Cs6OTe2 (Fm-3m)

The starting structure is a guess, made by putting other elements into another crystal's structure, and relaxing or resizing it with learned potentials.

Our DFT code relaxed the cell in HSE06, with our DFT code's soft PAW datasets, plane waves to 420 eV, Gaussian smearing of 0.02 eV. A copy was also relaxed with r2SCAN (our DFT code) and the machine-learned potential MACE-MPA-0.

Computing times, on virtual CPUs of a shared Intel Xeon server
Method | k-points | One run
HSE06 (our DFT code) | 4×4×4 | 1.8 min on 4 CPUs
HSE06 (VASP) | 2×2×2 | not given
r2SCAN (our DFT code) | 4×4×4 | 1.8 min on 1 CPU
r2SCAN+D3(BJ)-ATM (our DFT code) | 4×4×4 | 69 s on 1 CPU
r2SCAN-L (VASP) | 4×4×4 | not given
HISS+SOC (our DFT code) | 2×2×2 | 6.1 min on 2 CPUs
MACE-MPA-0 | n/a | under 1 s on 1 CPU
One run is the wall time to compute the 9-atom cell from scratch, at fixed geometry with those k-points, plus any analysis of its bands, orbitals and charges, which differs between methods. Semilocal runs correct the energies, forces and stresses of HSE06 (VASP) for a coarse k-mesh, and a single run's time leaves them out.

Spin-orbit coupling is left out of the properties listed below, though the crystal holds Te.

Band gap (eV): HSE06 gives 2.37, r2SCAN gives 2.12
Formation energy (eV/atom): HSE06 gives −1.096, r2SCAN gives −1.257, MACE-MPA-0 gives −1.039
Volume per atom (Å³): HSE06 gives 43.69, r2SCAN gives 43.06, MACE-MPA-0 gives 44.46
Bulk modulus (GPa): MACE-MPA-0 gives 13
Harmonic-mean electron mass (m_e): r2SCAN gives 0.370
Harmonic-mean hole mass (m_e): r2SCAN gives 0.67

In HSE06 the gap is direct; the valence edge is mainly Te p; the conduction edge is mainly Cs s, Te s and Cs p. Local-orbital PBEsol in the program CP2K disagrees on the band gap, giving 1.51 eV.

At 0 K, PBEsol in our DFT code finds no imaginary vibration at the zone centre, though MACE-MPA-0 finds a vibration that is very soft or unstable.

The crystal is cubic, Fm-3m (No. 225), with a = 11.630 Å. Its sites are O 4a (0, 0, 0); Te 8c (1/4, 1/4, 1/4); Cs 24e (0, 0, 0.2393). Cs has 1 O at 2.78 and 4 Te at 4.11 Å.